Relaxed structures: I4/mcm Ta5Si3(110) on Fm-3m Au(111)

1 cell of Ta5Si3(110) on 5 of Au(111), with [001] along [1-21]; the film is strained by +3.5% and −0.9% in the plane and −0.5% along its normal. The learned potential PET-MAD placed the film on the substrate, for up to three pairs of terminations. DFT then relaxed up to 6 Å on each side of the interface, with the rest of the substrate held and the rest of the film rigid, and the same atoms of each slab alone.

The interface (25 Au, 12 Si and 20 Ta atoms), relaxed in r2SCAN+rVV10:
57
Lattice="0 5.0357 0 -7.2684 -2.5178 0 0 0 38.4" pbc="T T F"
Au -7.267 -0.842 6.995
Au -4.36 -0.842 6.995
Au -5.813 1.676 6.995
Au -2.906 1.676 6.995
Au -1.452 4.194 6.995
Au -5.814 -0.004 9.423
Au -2.907 -0.004 9.423
Au -4.361 2.514 9.423
Au -1.454 2.514 9.423
Au 0 5.032 9.423
Au -5.815 -1.679 11.794
Au -4.361 0.839 11.794
Au -1.454 0.839 11.794
Au -2.907 3.357 11.794
Au 0 3.357 11.794
Au -4.29 -0.841 14.138
Au -5.81 1.744 14.071
Au -0.036 1.697 14.113
Au -2.922 1.633 14.167
Au -1.486 4.168 14.363
Au -5.743 0.132 16.311
Au -7.067 2.58 16.512
Au -1.597 2.067 16.599
Au -4.3 2.646 16.574
Au -2.43 -0.473 17.249
Ta -4.448 0.793 18.631
Ta -0.069 3.26 18.594
Si -5.884 -1.698 18.654
Ta -1.24 0.805 19.524
Ta -3.306 3.233 19.573
Ta -5.909 -0.477 21.012
Si -3.494 0.743 21.003
Ta -5.893 2.022 20.984
Si -1.027 3.316 20.99
Ta -1.195 0.78 22.394
Ta -3.339 3.288 22.403
Si -5.902 -1.752 23.308
Ta -4.396 0.762 23.491
Ta -0.141 3.298 23.486
Si -2.267 -0.487 24.473
Si -2.268 2.031 24.472
Ta -0.129 0.773 25.467
Ta -4.407 3.286 25.468
Si -5.9 0.767 25.652
Ta -3.335 0.768 26.531
Ta -1.201 3.289 26.534
Ta -5.902 -0.492 27.968
Si -1.032 0.769 27.959
Ta -5.904 2.028 27.97
Si -3.507 3.285 27.96
Ta -3.359 0.767 29.354
Ta -1.176 3.287 29.352
Si -5.899 0.767 30.383
Ta -0.122 0.767 30.408
Ta -4.415 3.286 30.41
Si -2.266 -0.49 31.405
Si -2.265 2.029 31.408

The strained slab of I4/mcm Ta5Si3(110) alone (12 Si and 20 Ta atoms), relaxed in r2SCAN+rVV10:
32
Lattice="0 5.0357 0 -7.2684 -2.5178 0 0 0 25.92" pbc="T T F"
Si -5.918 -1.724 6.554
Ta -4.496 0.796 6.601
Ta -0.072 3.309 6.601
Ta -1.218 0.779 7.561
Ta -3.351 3.326 7.561
Ta -5.915 -0.462 8.969
Si -3.54 0.796 8.955
Ta -5.922 2.049 8.969
Si -1.029 3.309 8.955
Ta -1.208 0.791 10.356
Ta -3.36 3.315 10.357
Si -5.918 -1.724 11.279
Ta -4.414 0.785 11.459
Ta -0.154 3.32 11.46
Si -2.284 -0.464 12.441
Si -2.284 2.053 12.44
Ta -0.146 0.795 13.435
Ta -4.424 3.309 13.436
Si -5.917 0.79 13.619
Ta -3.352 0.791 14.499
Ta -1.218 3.312 14.501
Ta -5.919 -0.469 15.935
Si -1.049 0.792 15.926
Ta -5.921 2.051 15.937
Si -3.524 3.308 15.928
Ta -3.376 0.79 17.322
Ta -1.193 3.309 17.319
Si -5.916 0.789 18.351
Ta -0.139 0.79 18.376
Ta -4.432 3.308 18.377
Si -2.283 -0.467 19.373
Si -2.282 2.051 19.375

The interface (25 Au, 12 Si and 20 Ta atoms), relaxed in r2SCAN+rVV10:
57
Lattice="0 5.0357 0 -7.2684 -2.5178 0 0 0 38.4" pbc="T T F"
Au -7.267 -0.842 7.196
Au -4.36 -0.842 7.196
Au -5.813 1.676 7.196
Au -2.906 1.676 7.196
Au -1.452 4.194 7.196
Au -5.814 -0.004 9.624
Au -2.907 -0.004 9.624
Au -4.361 2.514 9.624
Au -1.454 2.514 9.624
Au 0 5.032 9.624
Au -5.815 -1.679 11.995
Au -4.361 0.839 11.995
Au -1.454 0.839 11.995
Au -2.907 3.357 11.995
Au 0 3.357 11.995
Au -7.242 -0.81 14.319
Au -2.892 1.613 14.327
Au -5.814 1.712 14.311
Au -4.306 -0.846 14.421
Au -1.486 4.178 14.427
Au -5.751 0.111 16.679
Au -0.058 0.116 16.68
Au -4.287 2.404 16.676
Au -1.524 2.4 16.691
Au -2.896 -0.25 17.697
Ta -5.619 -1.576 18.808
Ta -0.166 3.481 18.805
Si -2.894 3.22 19.59
Ta -4.444 0.969 19.773
Ta -1.354 0.975 19.777
Si -6.53 -0.282 20.843
Si -6.533 2.24 20.85
Ta -4.384 -1.515 21.738
Ta -1.41 3.507 21.74
Si -2.899 0.992 21.921
Ta -5.456 0.989 22.864
Ta -0.342 0.996 22.862
Si -5.286 -1.519 24.269
Ta -2.897 -0.271 24.268
Ta -2.901 2.254 24.267
Si -0.511 3.499 24.268
Ta -5.471 0.99 25.695
Ta -0.326 0.991 25.694
Si -2.897 0.992 26.582
Ta -4.407 -1.527 26.759
Ta -1.386 3.507 26.76
Si -6.532 -0.268 27.801
Si -6.532 2.25 27.802
Ta -4.384 0.99 28.678
Ta -1.412 0.991 28.68
Si -2.898 3.505 28.883
Ta -5.459 -1.527 29.928
Ta -0.341 3.508 29.924
Ta -2.902 -0.258 31.086
Ta -2.899 2.244 31.095
Si -5.229 0.994 31.209
Si -0.569 0.99 31.212

The strained slab of I4/mcm Ta5Si3(110) alone (12 Si and 20 Ta atoms), relaxed in r2SCAN+rVV10:
32
Lattice="0 5.0357 0 -7.2684 -2.5178 0 0 0 25.6" pbc="T T F"
Ta -5.672 -1.518 6.603
Ta -0.105 3.526 6.603
Si -2.889 3.522 7.162
Ta -4.443 1.008 7.595
Ta -1.335 1 7.595
Si -6.523 -0.255 8.628
Si -6.523 2.262 8.633
Ta -4.367 -1.504 9.477
Ta -1.411 3.51 9.476
Si -2.889 1.003 9.711
Ta -5.459 1.003 10.633
Ta -0.318 1.005 10.633
Si -5.276 -1.506 12.044
Ta -2.888 -0.258 12.042
Ta -2.891 2.267 12.042
Si -0.501 3.512 12.043
Ta -5.461 1.003 13.469
Ta -0.316 1.003 13.469
Si -2.888 1.004 14.357
Ta -4.398 -1.514 14.533
Ta -1.376 3.52 14.535
Si -6.522 -0.256 15.576
Si -6.522 2.262 15.576
Ta -4.375 1.003 16.453
Ta -1.402 1.003 16.454
Si -2.888 3.517 16.657
Ta -5.449 -1.514 17.703
Ta -0.331 3.521 17.699
Ta -2.892 -0.245 18.86
Ta -2.889 2.256 18.87
Si -5.219 1.007 18.983
Si -0.559 1.003 18.986

The interface (25 Au, 12 Si and 20 Ta atoms), relaxed in r2SCAN+rVV10:
57
Lattice="0 5.0357 0 -7.2684 -2.5178 0 0 0 38.4" pbc="T T F"
Au -7.267 -0.842 7.187
Au -4.36 -0.842 7.187
Au -5.813 1.676 7.187
Au -2.906 1.676 7.187
Au -1.452 4.194 7.187
Au -5.814 -0.004 9.615
Au -2.907 -0.004 9.615
Au -4.361 2.514 9.615
Au -1.454 2.514 9.615
Au 0 5.032 9.615
Au -5.815 -1.679 11.986
Au -4.361 0.839 11.986
Au -1.454 0.839 11.986
Au -2.907 3.357 11.986
Au 0 3.357 11.986
Au -4.297 -0.889 14.306
Au -5.727 1.692 14.31
Au -0.054 1.691 14.318
Au -1.505 4.146 14.29
Au -2.89 1.686 14.654
Au -5.67 -0.029 16.482
Au -0.147 4.98 16.472
Au -2.909 -0.129 16.885
Au -1.507 2.411 17.477
Au -4.342 2.468 17.486
Si -6.549 -1.324 18.421
Si -6.565 1.192 18.436
Ta -4.395 -0.058 19.373
Ta -1.448 -0.071 19.375
Si -2.922 2.439 19.56
Ta -0.339 2.449 20.445
Ta -5.505 2.454 20.446
Si -5.314 -0.063 21.849
Si -0.528 -0.073 21.85
Ta -2.92 1.183 21.85
Ta -2.921 3.715 21.843
Ta -0.356 2.449 23.271
Ta -5.485 2.451 23.27
Si -2.92 2.45 24.16
Ta -4.414 -0.064 24.344
Ta -1.426 -0.072 24.343
Si -6.554 -1.325 25.338
Si -6.554 1.193 25.339
Ta -1.426 2.448 26.334
Ta -4.416 2.453 26.333
Si -2.921 -0.068 26.517
Ta -5.49 -0.066 27.421
Ta -0.353 -0.069 27.418
Ta -2.924 1.192 28.838
Si -5.307 2.449 28.816
Si -0.541 2.446 28.818
Ta -2.922 3.704 28.837
Ta -5.487 -0.072 30.229
Ta -0.358 -0.069 30.228
Si -2.921 -0.072 31.24
Ta -4.325 2.447 31.17
Ta -1.516 2.451 31.173

The strained slab of I4/mcm Ta5Si3(110) alone (12 Si and 20 Ta atoms), relaxed in r2SCAN+rVV10:
32
Lattice="0 5.0357 0 -7.2684 -2.5178 0 0 0 25.92" pbc="T T F"
Si -6.543 -1.319 6.535
Si -6.543 1.199 6.526
Ta -4.416 -0.054 7.552
Ta -1.402 -0.066 7.552
Si -2.909 2.458 7.581
Ta -5.446 2.451 8.568
Ta -0.371 2.465 8.568
Si -5.317 -0.058 9.976
Si -0.5 -0.061 9.976
Ta -2.908 1.191 9.991
Ta -2.91 3.726 9.991
Ta -5.475 2.457 11.422
Ta -0.343 2.46 11.422
Si -2.909 2.458 12.297
Ta -4.403 -0.056 12.481
Ta -1.415 -0.064 12.481
Si -6.543 -1.317 13.475
Si -6.542 1.201 13.476
Ta -4.404 2.461 14.47
Ta -1.414 2.456 14.472
Si -2.91 -0.06 14.654
Ta -5.479 -0.058 15.559
Ta -0.342 -0.061 15.556
Ta -2.913 1.2 16.975
Si -5.296 2.457 16.953
Si -0.53 2.454 16.956
Ta -2.911 3.711 16.975
Ta -5.476 -0.064 18.366
Ta -0.347 -0.061 18.366
Ta -4.314 2.455 19.307
Ta -1.505 2.459 19.311
Si -2.91 -0.064 19.377
